Relaxed structures: AgV on amorphous ZrO2

The learned potential PET-MAD made the oxide and the electrode by melting and quenching. DFT then relaxed the atoms toward forces of 0.1 eV/Å.

A periodic stack of oxide and electrode (Ag40O84V39Zr42), relaxed in r2SCAN:
205
Lattice="10.5 0 0 0 10.5 0 0 0 26.6058" pbc="T T T"
Zr 4.919 0.782 0.029
Zr 2.112 8.011 0.149
Zr 9.727 0.279 0.349
Zr 2.138 2.639 0.259
Zr 7.53 2.933 0.621
Zr 10.079 5.737 0.552
O 3.418 4.11 0.761
O 0.893 9.543 0.758
O 3.637 6.611 0.959
O 0.889 4.15 1.186
O 5.992 9.653 1.227
O 3.316 1.284 1.325
O 6.292 7.029 1.325
O 0.686 1.54 1.446
O 3.327 9.14 1.418
O 6.054 4.371 1.625
O 1.06 6.819 1.582
O 6.091 1.737 1.728
O 8.807 4.246 1.691
O 8.743 9.411 1.828
O 8.614 1.503 1.869
Zr 2.382 5.336 2.174
O 9.12 6.702 2.165
Zr 2.041 0.041 2.38
Zr 4.712 7.983 2.396
Zr 7.206 0.038 2.659
Zr 7.409 5.776 2.721
Zr 10.244 2.725 2.883
Zr 5.519 3.129 3.291
Zr 9.532 8.233 3.441
O 3.723 4.362 3.451
O 3.08 6.948 3.518
O 0.725 9.383 3.569
O 0.839 4.338 3.717
O 5.653 6.591 3.736
O 1.479 1.683 3.849
O 4.08 1.808 3.786
O 5.736 9.234 3.753
O 7.173 4.159 4.011
O 3.222 9.804 3.971
O 6.478 1.273 4.262
O 8.05 7.026 4.364
O 8.23 9.617 4.411
O 9.427 1.722 4.483
O 0.399 7.079 4.782
Zr 4.662 0.311 5.031
Zr 2.887 3.02 5.043
Zr 2.056 8.387 5.012
Zr 4.254 5.873 5.096
O 5.033 3.862 5.429
Zr 6.552 8.034 5.352
Zr 0.431 5.169 5.555
Zr 0.541 1.087 5.73
Zr 7.88 0.761 5.848
O 9.085 4.572 5.843
O 2.536 5.054 5.786
O 3.994 7.867 5.757
O 1.113 2.951 6.149
O 3.528 1.469 6.213
Zr 7.096 4.266 6.159
O 1.492 9.857 6.184
O 6.036 6.198 6.325
O 6.259 9.943 6.368
O 7.139 2.389 6.67
O 9.517 0.627 6.931
Ag 8.88 7.242 7.067
Ag 4.262 2.844 8.114
Ag 3.612 7.653 8.127
V 6.343 6.945 8.22
Ag 9.823 4.532 8.267
Ag 0.768 7.071 8.326
V 6.703 8.773 8.326
Ag 2.173 4.722 8.364
Ag 1.695 9.712 8.595
Ag 4.445 10.341 8.803
Ag 9.414 9.325 8.853
Ag 1.608 2.036 9.229
Ag 9.362 1.966 9.152
Ag 7.26 4.479 9.161
Ag 6.463 1.902 9.518
Ag 4.632 5.223 9.602
V 8.819 6.757 9.775
V 2.437 6.869 10.47
Ag 3.966 1.866 10.621
V 0.419 5.117 10.598
V 4.911 8.067 10.579
Ag 8.035 0.275 10.9
V 7.817 8.117 10.926
Ag 0.138 0.03 10.998
V 2.808 9.939 11.015
V 2.477 4.244 11.175
V 0.422 7.869 11.187
V 8.553 3.307 11.37
V 5.513 9.714 11.479
Ag 6.647 5.809 11.553
V 1.492 1.975 12.029
V 5.279 3.554 12.122
V 9.304 5.91 12.188
V 3.999 5.962 12.221
V 6.328 1.464 12.551
V 2.781 8.272 12.63
V 0.183 3.852 12.907
V 1.429 6.058 12.906
V 9.361 1.686 13.01
V 3.596 0.838 13.061
V 5.243 7.822 13.312
V 7.748 3.88 13.413
V 10.328 8.145 13.4
Ag 7.853 9.554 13.392
V 1.505 10.098 13.433
V 2.997 3.786 13.492
Ag 7.586 6.826 13.973
V 5.34 5.179 14.16
V 1.363 2.021 14.397
V 5.328 2.64 14.405
V 5.327 10.202 14.407
V 9.904 5.657 14.679
V 3.353 6.341 14.664
V 3.568 9.145 14.982
Ag 7.55 1.361 15.051
V 9.635 3.163 15.117
V 1.361 7.697 15.053
Ag 10.022 0.13 15.305
V 1.26 4.701 15.35
V 3.498 1.328 15.499
V 3.499 3.707 15.85
Ag 8.973 8.137 15.884
Ag 7.268 4.62 15.998
Ag 5.689 7.57 16.044
Ag 1.733 9.945 16.875
Ag 5.856 2.131 17.127
Ag 0.921 2.279 17.073
Ag 7.165 9.891 17.125
Ag 3.136 7.416 17.397
Ag 9.751 4.672 17.478
Ag 4.482 10.003 17.474
Ag 8.717 1.864 17.576
Ag 4.963 5.227 17.56
Ag 0.368 7.189 17.676
Ag 7.703 6.813 17.93
Ag 2.115 4.749 18.001
Ag 9.743 9.771 18.081
Ag 3.37 2.098 18.221
Ag 7.276 4.014 18.647
O 1.986 0.765 19.926
O 6.961 7.2 20.168
O 2.733 7.603 20.24
O 10.313 6.625 20.322
O 1.505 4.335 20.444
O 4.803 10.022 20.399
O 9.907 2.614 20.599
Zr 2.827 9.519 20.628
O 4.517 5.176 20.753
O 7.079 0.722 20.881
O 7.973 4.447 20.915
Zr 1.421 2.257 21.032
Zr 9.932 4.811 21.038
Zr 6.566 8.983 20.958
Zr 2.718 5.799 21.186
Zr 6.273 5.726 21.33
Zr 8.148 2.246 21.593
O 3.429 2.343 21.678
Zr 5.153 1.153 21.8
Zr 10.302 7.911 21.843
O 8.473 8.851 21.796
O 1.068 9.495 21.757
O 6.207 2.923 21.954
O 5.37 7.614 22.153
O 1.498 6.844 22.612
O 0.165 3.853 22.737
O 3.459 9.89 22.664
O 9.506 6.168 22.884
O 6.21 9.964 22.882
O 9.107 0.989 23.011
O 1.41 1.557 23.04
O 2.708 4.721 23.042
O 6.56 5.329 23.293
O 8.218 3.176 23.59
O 4.911 1.778 23.698
Zr 3.123 2.813 23.748
Zr 8.329 9.71 23.708
O 10.223 8.884 23.832
Zr 1.464 10.025 23.767
Zr 4.792 8.642 23.855
Zr 0.957 5.407 23.988
Zr 6.241 3.339 24.084
Zr 10.077 2.465 24.305
O 7.357 7.946 24.272
Zr 8.128 5.926 24.465
O 4.485 4.157 24.902
O 2.706 8.802 24.918
O 1.462 3.415 25.027
O 0.397 0.655 25.221
O 9.745 4.795 25.214
O 5.269 7.095 25.445
O 5.436 9.739 25.416
O 3.259 1.554 25.496
O 1.124 6.496 25.702
O 6.277 2.048 25.832
O 6.988 4.573 25.779
O 8.252 9.917 25.798
O 9.097 2.192 26.096
O 8.501 6.878 26.265
Zr 6.914 8.313 26.346
Zr 5.019 5.317 26.489

A periodic stack of oxide and electrode (Ag40O84V39Zr42), relaxed in r2SCAN:
205
Lattice="10.5 0 0 0 10.5 0 0 0 26.8709" pbc="T T T"
Zr 6.564 8.101 0.184
Zr 7.93 1.45 0.362
Zr 3.992 10.155 0.414
Zr 3.622 3.008 0.654
O 0.197 4.905 0.691
O 7.111 10.109 0.854
O 7.28 3.407 0.953
O 5.813 6.295 1.133
O 1.75 2.231 1.169
Zr 9.823 6.529 1.203
O 9.666 2.372 1.322
O 4.824 8.586 1.386
O 2.174 9.933 1.363
O 4.582 1.267 1.726
O 2.238 7.188 1.74
O 8.035 7.892 1.728
O 10.253 10.265 1.895
O 3.959 4.484 1.977
Zr 4.099 6.852 2.316
O 8.636 5.341 2.48
O 7.688 1.311 2.579
Zr 8.33 9.668 2.562
Zr 0.727 1.593 2.76
Zr 8.158 3.349 2.85
Zr 1.484 8.648 2.964
O 10.242 7.439 3.104
Zr 5.673 0.997 3.551
O 3.438 8.408 3.671
O 6.596 9.715 3.727
O 9.98 2.837 3.831
O 6.077 3.092 3.778
O 2.425 2.636 3.886
O 1.293 0.038 3.99
Zr 3.938 4.124 3.968
O 5.141 5.967 4.046
O 2.579 5.621 4.099
Zr 8.848 6.331 4.256
O 9.126 9.832 4.524
O 4.088 0.549 4.783
O 8.124 4.346 4.763
O 7.545 7.465 5.242
O 1.33 8.262 5.288
O 6.743 1.147 5.504
O 10.268 5.688 5.468
Zr 3.499 9.16 5.548
O 4.359 3.162 5.742
Zr 7.378 9.735 5.742
Zr 2.671 1.91 5.795
Zr 10.06 3.523 5.803
Zr 1.8 6.122 5.798
Zr 5.635 6.738 5.823
Zr 0.247 10.1 5.873
O 0.497 1.658 5.985
Zr 6.666 3.254 5.951
O 5.477 8.858 6.039
O 1.643 4.066 6.231
O 3.606 7.052 6.254
O 2.288 10.463 6.522
O 6.213 5.09 6.715
O 8.48 2.961 6.854
O 9.04 9.778 7.048
Ag 1.194 8.502 8.428
Ag 1.031 4.862 8.492
Ag 6.677 6.793 8.742
Ag 5.989 9.71 8.733
Ag 3.393 10.499 8.783
Ag 5.036 2.245 8.855
Ag 9.952 2.576 9.023
Ag 9.453 6.674 8.955
Ag 3.992 7.644 8.961
V 8.908 9.618 8.984
Ag 2.295 2.595 9.201
Ag 7.766 4.296 9.286
Ag 7.563 1.404 9.529
Ag 0.9 0.308 9.876
Ag 3.79 4.789 9.98
Ag 1.744 6.763 10.371
V 7.464 8.52 10.648
V 10.045 8.697 10.721
V 10.275 4.757 10.908
Ag 6.005 3.388 11.229
Ag 5.559 6.498 11.233
Ag 3.221 9.212 11.215
Ag 6.066 0.328 11.487
Ag 3.413 1.535 11.491
V 9.106 0.123 11.597
V 0.412 2.358 11.615
V 8.567 2.876 11.768
V 1.666 4.563 12.025
V 8.083 5.341 11.956
V 8.06 8.195 12.502
Ag 0.115 6.939 12.637
V 0.788 10.133 12.593
Ag 3.176 6.946 12.764
Ag 4.094 4.065 12.907
Ag 5.441 8.768 13.128
V 1.755 2.35 13.443
V 10.123 4.333 13.464
Ag 5.444 1.803 13.686
V 9.618 1.704 13.817
V 3.177 10.318 13.81
V 7.583 3.764 13.86
Ag 5.819 6.046 13.894
Ag 7.538 10.494 14.116
V 8.476 6.335 14.233
V 1.589 8.343 14.486
V 9.644 8.933 14.499
Ag 2.468 5.146 14.812
V 1.003 0.425 14.859
V 3.162 1.927 15.257
V 0.099 6.269 15.301
V 4.047 7.868 15.266
Ag 5.083 3.884 15.544
V 6.663 8.012 15.631
V 0.696 3.056 15.676
V 5.342 10.317 15.776
V 9.226 3.966 15.91
Ag 7.102 2.023 16.085
V 7.378 5.461 16.237
V 3.005 9.791 16.201
V 9.613 1.04 16.275
V 0.39 9.088 16.671
V 9.049 7.149 16.786
V 8.206 9.664 16.958
Ag 2.292 7.067 17.063
V 1.521 1.013 17.217
Ag 4.975 6.063 17.257
Ag 2.889 3.848 17.393
V 5.108 8.717 17.385
Ag 0.401 5.138 17.698
Ag 4.087 1.298 17.838
Ag 5.875 3.535 18.202
V 7.408 7.77 18.23
V 0.26 2.506 18.413
Ag 6.41 0.234 18.499
V 8.525 1.895 18.568
V 9.971 0.042 18.667
Ag 8.322 4.694 18.713
Ag 2.375 9.436 18.769
Ag 0.09 7.696 18.915
O 2.436 5.892 19.966
O 1.026 2.858 20.163
O 7.487 7.949 20.166
O 5.094 2.962 20.407
O 8.03 1.629 20.457
Zr 0.805 4.878 20.645
O 3.503 8.694 20.551
O 10.015 10.348 20.622
O 10.022 6.371 20.687
Zr 7.848 9.817 20.965
O 5.93 10.332 21.124
Zr 9.956 2.039 21.249
Zr 6.869 3.166 21.244
Zr 3.285 6.865 21.405
Zr 8.306 6.684 21.617
Zr 4.063 10.228 21.744
O 4.728 5.519 21.794
O 3.037 1.508 21.869
Zr 3.73 3.402 21.861
O 10.033 3.944 22.018
O 9.133 8.497 22.138
O 7.402 4.924 22.201
O 2.162 4.769 22.294
Zr 0.411 9.4 22.299
O 1.649 7.694 22.429
O 0.084 0.957 22.907
O 8.29 2.369 22.896
O 5.523 3.26 22.896
O 6.731 7.449 22.938
O 4.396 8.532 23.051
O 2.29 9.945 23.142
O 7.678 10.317 23.123
Zr 5.81 5.797 23.589
O 9.145 6.185 23.615
O 4.775 0.558 23.708
Zr 8.928 4.109 23.838
O 3.27 3.059 23.957
Zr 6.155 9.247 24.024
O 3.692 6.273 24.095
Zr 9.002 0.813 24.324
Zr 2.611 1.11 24.283
Zr 2.659 8.111 24.275
O 10.376 9.335 24.371
Zr 2.126 4.942 24.472
Zr 5.458 2.365 24.722
O 0.297 4.176 24.679
O 6.989 4.333 24.711
O 1.254 6.791 24.911
Zr 9.466 7.565 25.013
O 7.741 8.611 25.297
O 6.949 1.245 25.388
O 9.072 2.663 25.505
O 5.953 6.626 25.473
O 1.065 1.31 25.551
O 2.522 9.582 25.734
O 5.218 9.269 25.827
O 3.902 1.416 26.003
O 5.078 3.716 26.25
O 9.295 0.254 26.294
O 2.362 3.988 26.258
O 8.456 6.247 26.493
Zr 0.37 3.188 26.604
Zr 6.673 5.024 26.689
Zr 0.641 10.011 26.732
O 10.41 8.119 26.847

A periodic stack of oxide and electrode (Ag40O84V39Zr42), relaxed in r2SCAN:
205
Lattice="10.5 0 0 0 10.5 0 0 0 26.614" pbc="T T T"
Zr 6.881 6.038 0.014
O 9.379 3.952 0.204
Zr 1.763 5.23 0.165
Zr 4.198 8.043 0.23
O 5.013 9.882 0.206
O 0.905 0.401 0.341
Zr 8.115 2.23 0.336
O 4.18 2.8 0.264
Zr 2.239 1.941 0.661
O 5.029 6.173 0.841
O 8.716 0.326 0.887
O 6.24 1.427 0.949
O 7.031 8.174 0.869
O 6.965 4.03 1.061
O 2.515 7.047 1.093
O 8.383 6.203 1.411
O 2.001 3.783 1.591
O 0.4 5.767 1.627
O 9.674 8.676 1.835
O 3.562 0.8 1.948
Zr 5.309 3.264 1.857
Zr 10.227 0.298 2.235
Zr 9.287 4.546 2.192
O 9.036 2.383 2.303
O 4.492 8.488 2.284
Zr 5.449 10.404 2.258
Zr 0.926 7.495 2.565
O 1.254 1.648 2.786
Zr 7.921 7.708 2.805
O 4.067 4.461 2.978
Zr 4.36 6.537 2.972
O 1.302 9.494 2.971
O 6.425 6.336 3.13
O 7.108 9.651 3.228
O 5.665 1.916 3.294
Zr 2.617 0.367 3.759
Zr 2.056 3.673 3.756
O 0.002 3.9 3.826
O 2.404 6.838 3.809
O 9.786 6.946 3.776
O 7.873 4.206 3.91
O 9.378 0.433 4.079
O 4.522 10.258 4.386
O 3.207 2.205 4.516
Zr 8.993 2.467 4.46
O 7.668 7.787 4.904
Zr 6.711 5.558 5.042
O 4.731 6.467 4.984
Zr 7.661 9.96 5.206
Zr 5.23 2.215 5.312
O 7.293 1.517 5.367
O 2.321 4.576 5.479
O 2.096 10.328 5.732
Zr 2.751 6.465 5.848
Zr 9.496 7.195 5.845
O 5.703 4.029 5.859
O 10.294 2.002 6.02
O 0.911 7.176 6.15
O 9.427 9.345 6.205
O 8.312 5.646 6.293
Zr 4.337 9.75 6.4
Zr 0.385 0.23 6.588
O 6.288 9.523 6.559
O 4.52 1.219 6.877
O 3.558 8.007 6.926
Ag 0.372 3.419 7.87
Ag 7.849 4.305 8.197
Ag 4.955 4.549 8.363
Ag 2.932 2.544 8.595
Ag 7.298 7.304 8.567
Ag 9.992 8.486 8.756
Ag 2.561 8.329 8.931
Ag 2.348 5.302 9
Ag 9.225 1.612 9.2
Ag 10.072 5.686 9.192
Ag 7.22 10.188 9.257
Ag 4.147 0.235 9.385
Ag 1.215 0.328 9.492
Ag 6.319 2.389 9.593
V 1.122 3.392 10.589
Ag 6.224 5.574 10.64
Ag 5.58 8.516 10.598
Ag 8.516 3.834 10.79
V 4.102 3.473 11.016
Ag 8.508 7.189 10.979
Ag 0.942 7.323 10.993
Ag 3.683 6.553 11.061
Ag 9.568 9.803 11.072
V 3.032 9.313 11.494
V 5.229 0.93 11.732
V 2.561 1.657 11.668
V 7.819 1.346 11.767
V 10.427 1.872 11.77
V 10.323 4.992 12.215
V 6.33 3.387 12.378
V 2.367 4.598 12.361
V 1.55 9.8 12.505
Ag 7.353 9.234 12.847
Ag 7.747 5.658 13.152
V 4.159 0.035 13.335
Ag 4.947 7.83 13.285
Ag 9.851 8.014 13.311
V 4.71 5.101 13.353
V 9.74 0.491 13.543
Ag 2.135 7.217 13.545
V 3.933 2.686 13.615
V 8.881 3.091 13.604
V 6.617 1.183 13.748
V 1.058 2.91 13.693
V 0.018 5.365 14.122
V 2.09 0.82 14.384
V 6.326 3.629 14.578
V 2.548 4.802 14.801
V 3.144 9.182 15.152
Ag 5.952 9.571 15.329
Ag 6.714 6.843 15.355
V 0.868 9.173 15.411
V 8.823 9.894 15.357
V 8.141 1.629 15.52
V 4.588 1.506 15.556
V 10.497 1.483 15.789
Ag 4.105 6.746 15.923
Ag 9.394 7.169 15.877
V 2.444 2.622 16.075
V 0.38 3.993 16.056
V 4.614 4.091 16.061
Ag 8.238 4.588 16.104
V 1.478 6.686 16.346
V 2.233 0.319 16.995
Ag 6.452 2.641 17.358
V 2.675 4.834 17.504
V 4.613 0.344 17.659
Ag 5.554 8.254 17.725
V 2.821 8.609 17.675
Ag 7.386 10.479 17.68
Ag 10.134 10.159 17.835
Ag 6.137 5.495 17.853
Ag 9.124 2.496 17.96
Ag 9.969 5.436 18.067
Ag 8.339 7.882 18.172
V 3.919 2.62 18.325
V 0.858 7.85 18.377
Ag 1.234 2.184 18.566
V 3.349 0.075 19.373
O 2.777 4.845 19.442
O 7.705 2.577 19.861
O 4.748 3.085 19.997
Zr 6.098 1.402 20.152
O 5.309 6.412 20.181
O 1.091 7.136 20.2
O 7.76 7.768 20.403
O 7.012 10.103 20.358
Zr 1.023 4.994 20.503
O 0.376 3.006 20.745
O 9.424 5.208 20.702
Zr 5.624 8.359 20.695
Zr 4.317 4.874 20.865
O 4.513 10.389 20.918
O 0.426 9.953 21.049
Zr 8.841 9.508 21.14
Zr 8.794 3.271 21.285
Zr 1.868 8.552 21.427
O 9.204 1.213 21.786
O 7.015 4.56 21.806
Zr 8.049 6.329 21.828
O 3.819 7.901 21.943
O 2.319 5.075 22.042
Zr 0.872 1.286 22.098
O 5.997 1.854 22.194
O 2.762 2.265 22.199
O 9.449 7.89 22.342
O 6.41 7.544 22.55
Zr 4.183 0.883 22.724
O 7.785 9.83 22.831
O 4.576 4.826 22.938
O 2.344 10.281 22.879
O 8.377 3.062 23.339
O 1.517 7.562 23.251
O 0.672 3.133 23.365
O 9.241 5.499 23.421
Zr 6.244 3.629 23.599
O 0.043 0.376 23.81
Zr 8.485 1.023 23.839
Zr 2.691 3.736 23.764
Zr 3.52 7.048 23.829
Zr 10.15 7.176 24.149
O 5.174 10.263 24.107
O 4.404 2.547 24.169
Zr 6.623 8.746 24.181
Zr 9.904 3.898 24.749
O 6.829 4.891 25.001
O 2.967 5.506 24.972
O 6.811 2.076 25.066
O 5.223 7.432 25.087
O 8.103 7.484 25.145
Zr 1.495 10.056 25.06
O 2.876 8.469 25.274
O 7.705 10.136 25.273
O 9.405 1.971 25.412
O 0.32 5.707 25.402
O 2.961 0.867 25.54
O 10.486 8.66 25.562
O 1.647 3.388 25.681
Zr 5.075 1.179 25.804
Zr 8.707 8.979 26.599

A periodic stack of oxide and electrode (Ag40O84V39Zr42), relaxed in r2SCAN:
205
Lattice="10.5 0 0 0 10.5 0 0 0 26.357" pbc="T T T"
Zr 6.502 5.234 0.235
Zr 3.386 6.964 0.337
O 2.105 0.08 0.45
Zr 8.305 8.746 0.415
Zr 9.413 3.66 0.49
O 4.435 8.773 0.547
O 8.068 1.986 0.696
O 0.647 2.35 0.753
O 1.53 7.881 0.948
Zr 6.008 1.77 1.169
O 10.04 10.11 1.208
O 0.335 4.763 1.263
O 6.864 7.546 1.258
O 4.886 5.945 1.387
O 5.832 3.707 1.608
O 9.395 7.495 1.594
O 2.777 3.547 1.727
O 7.956 5.001 1.845
O 7.399 9.987 1.799
O 4.704 0.539 2.076
Zr 1.495 9.536 2.106
Zr 0.646 6.409 2.266
Zr 5.553 9.029 2.312
O 2.808 6.484 2.485
Zr 8.984 0.873 2.556
O 9.424 2.897 2.688
Zr 4.06 4.715 2.744
Zr 1.144 2.936 2.899
Zr 7.893 6.824 2.988
O 7.047 1.663 3.144
O 0.757 0.764 3.215
O 3.354 9.197 3.186
Zr 7.365 3.698 3.406
O 5.875 7.539 3.633
O 1.36 4.774 3.738
O 0.943 8.169 3.668
O 9.768 6.176 3.761
O 3.046 2.47 4.026
O 5.392 3.763 3.993
Zr 3.912 0.623 4.199
O 5.825 10.08 4.223
O 8.983 0.507 4.548
O 7.432 5.421 4.465
Zr 2.948 7.37 4.475
O 8.218 8.171 4.566
O 3.811 5.527 4.682
O 0.457 2.704 5.028
Zr 7.024 1.024 5.293
Zr 10.025 7.579 5.263
O 2.389 0.106 5.448
O 7.728 3.013 5.378
Zr 0.41 0.686 5.496
O 5.011 1.615 5.631
Zr 4.163 3.593 5.639
Zr 6.322 8.33 5.579
Zr 0.703 4.592 5.694
O 4.234 8.35 5.731
O 1.478 6.762 5.822
O 0.085 9.27 6.183
O 9.546 5.761 6.408
Zr 7.485 4.879 6.459
O 7.031 9.96 6.548
O 2.446 4.224 6.647
O 6.742 6.738 6.71
O 5.668 4.121 6.776
V 3.014 9.35 6.975
V 1.51 8.302 7.298
Ag 4.347 7.162 8.126
Ag 8.833 0.835 8.331
Ag 0 2.955 8.285
V 1.903 5.22 8.298
V 10.189 5.869 8.31
Ag 1.195 0.461 8.546
Ag 4.16 0.866 8.709
Ag 4.682 4.444 8.707
Ag 9.204 8.478 8.695
Ag 6.385 9.535 8.797
Ag 7.038 6.57 9.249
Ag 6.387 2.303 9.456
Ag 2.524 2.89 9.638
V 3.023 9.025 9.554
Ag 8.42 4.218 9.672
V 1.062 7.377 9.88
V 0.696 4.761 10.33
V 3.18 6.117 10.345
V 5.026 7.839 10.763
Ag 10.398 9.793 10.786
V 9.354 6.616 10.895
Ag 7.968 0.709 10.979
Ag 2.523 0.645 11.145
V 5.373 4.91 11.089
V 5.274 10.084 11.13
V 7.662 8.49 11.231
Ag 10.442 2.256 11.286
V 4.565 2.626 11.573
V 2.236 8.327 11.632
Ag 7.411 3.255 12.033
V 3.138 3.944 12.127
V 6.878 6.19 12.146
V 1.506 5.81 12.418
V 9.615 4.945 12.557
V 10.446 7.733 12.729
V 4.205 6.605 12.8
V 3.795 9.356 13.019
V 6.072 8.695 13.143
Ag 8.663 9.948 13.303
Ag 0.952 10.286 13.307
Ag 6.126 1.141 13.461
V 5.44 4.306 13.577
V 8.422 7.225 13.59
Ag 3.12 1.485 13.658
Ag 0.999 3.378 13.798
Ag 9.076 2.035 13.854
V 2.033 7.644 14.013
V 7.851 4.728 14.441
V 6.192 6.761 14.682
Ag 3.038 5.127 14.756
V 10.485 5.864 14.771
V 4.168 7.608 15.213
V 4.763 10.057 15.274
Ag 10.217 8.777 15.432
V 2.716 9.66 15.419
Ag 0.807 1.259 15.587
Ag 4.462 2.551 15.559
Ag 7.347 9.189 15.576
V 7.181 2.661 15.82
V 8.491 6.498 16.023
V 9.388 3.513 16.106
V 5.925 4.814 16.055
Ag 1.968 3.57 16.654
Ag 1.757 7.256 16.732
V 8.908 0.871 16.862
Ag 6.191 7.285 17.441
V 7.806 4.59 17.517
Ag 3.821 5.519 17.518
Ag 6.238 0.163 17.639
Ag 3.171 1.144 17.631
Ag 0.042 5.388 17.634
Ag 3.909 8.926 17.711
Ag 1.072 9.797 17.748
Ag 8.632 8.665 17.944
Ag 5.389 2.779 18.095
V 8.163 2.137 18.202
Ag 0.472 1.937 18.287
O 7.846 4.944 19.452
O 10.268 9.072 19.529
O 0.554 4.038 19.686
O 1.943 7.094 19.803
Zr 5.865 4.943 19.938
O 4.265 8.776 19.912
O 3.763 5.077 20.171
O 8.451 2.225 20.261
Zr 3.392 0.169 20.429
Zr 2.402 3.607 20.383
O 5.801 6.827 20.485
O 7.692 10.263 20.51
Zr 9.677 0.287 20.575
Zr 9.33 4.236 20.599
Zr 6.182 8.89 20.832
Zr 0.4 7.678 20.875
Zr 3.605 7.067 20.966
O 3.235 2.008 21.085
O 5.307 0.289 21.159
O 6.093 3.63 21.43
O 9.713 6.107 21.413
Zr 6.832 1.579 21.487
O 2.147 9.558 21.473
O 0.295 1.666 21.633
O 10.041 9.278 21.973
O 1.8 4.135 22.223
O 1.935 7.112 22.392
O 4.694 8.324 22.402
O 7.319 8.319 22.424
O 9.165 3.778 22.595
O 4.348 5.78 22.756
O 8.152 0.703 22.939
Zr 0.46 2.856 23.21
O 7.043 5.583 23.345
O 6.114 2.086 23.359
Zr 5.504 4.056 23.525
Zr 2.183 8.999 23.463
Zr 8.842 9.149 23.588
Zr 5.932 7.282 23.66
Zr 2.489 5.563 23.839
Zr 9.164 5.589 23.764
O 9.785 7.427 23.99
O 3.568 10.216 24.138
O 3.628 3.818 24.277
O 0.523 4.761 24.292
O 0.604 9.836 24.358
O 1.58 1.954 24.685
O 2.858 7.493 24.728
Zr 7.544 1.583 24.765
O 9.531 2.386 24.964
O 7.347 8.201 24.991
O 5.27 6.199 25.299
O 6.494 3.536 25.354
O 8.773 10.341 25.354
O 8.54 5.152 25.694
O 6.106 0.544 25.835
Zr 0.242 0.695 25.788
Zr 4.01 0.071 25.961
O 2.553 5.272 25.969
Zr 2.548 3.206 26.052
O 4.14 2.071 26.354
